Relaxed structures from a DFT study of the etch step HCl(g) → Cl (on 3 Re) + H (on 3 Re) (HCl breaking its H-Cl bond) on bare Re(0001)

They can include metastable forms and reference structures, such as a clean host or a free molecule. Learned potentials proposed many of the starting structures, and made any amorphous part.

A slab (ClHRe64), relaxed in r2SCAN+rVV10 with the first 32 atoms held:
66
Lattice="11.006 0 0 -5.503 9.5315 0 0 0 22.5" pbc="T T F"
Re 0 1.589 6
Re 2.752 1.589 6
Re 5.503 1.589 6
Re 8.255 1.589 6
Re -1.376 3.971 6
Re 1.376 3.971 6
Re 4.127 3.971 6
Re 6.879 3.971 6
Re -2.752 6.354 6
Re 0 6.354 6
Re 2.752 6.354 6
Re 5.503 6.354 6
Re -4.127 8.737 6
Re -1.376 8.737 6
Re 1.376 8.737 6
Re 4.127 8.737 6
Re 1.376 0.794 8.226
Re 4.127 0.794 8.226
Re 6.879 0.794 8.226
Re 9.63 0.794 8.226
Re 0 3.177 8.226
Re 2.752 3.177 8.226
Re 5.503 3.177 8.226
Re 8.255 3.177 8.226
Re -1.376 5.56 8.226
Re 1.376 5.56 8.226
Re 4.127 5.56 8.226
Re 6.879 5.56 8.226
Re -2.752 7.943 8.226
Re 0 7.943 8.226
Re 2.752 7.943 8.226
Re 5.503 7.943 8.226
Re 0.008 1.583 10.526
Re 2.744 1.584 10.526
Re 5.504 1.587 10.516
Re 8.254 1.587 10.516
Re -1.376 3.973 10.515
Re 1.376 3.974 10.517
Re 4.127 3.973 10.515
Re 6.879 3.971 10.52
Re -2.75 6.354 10.515
Re 0 6.354 10.521
Re 2.751 6.354 10.521
Re 5.502 6.354 10.516
Re -4.127 8.745 10.529
Re -1.374 8.736 10.517
Re 1.376 8.737 10.521
Re 4.125 8.735 10.517
Re 4.14 0.798 12.599
Re 6.879 0.794 12.613
Re 9.617 0.798 12.599
Re -0.01 3.19 12.598
Re 2.76 3.189 12.598
Re 5.503 3.179 12.61
Re 8.254 3.179 12.61
Re -1.375 5.56 12.614
Re 1.375 5.56 12.612
Re 4.126 5.56 12.614
Re 6.879 5.557 12.61
Re -2.746 7.928 12.598
Re 0 7.942 12.61
Re 2.751 7.942 12.609
Re 5.497 7.928 12.598
Re 1.376 0.797 12.663
Cl 1.378 0.762 15.364
H 1.296 2.03 15.594
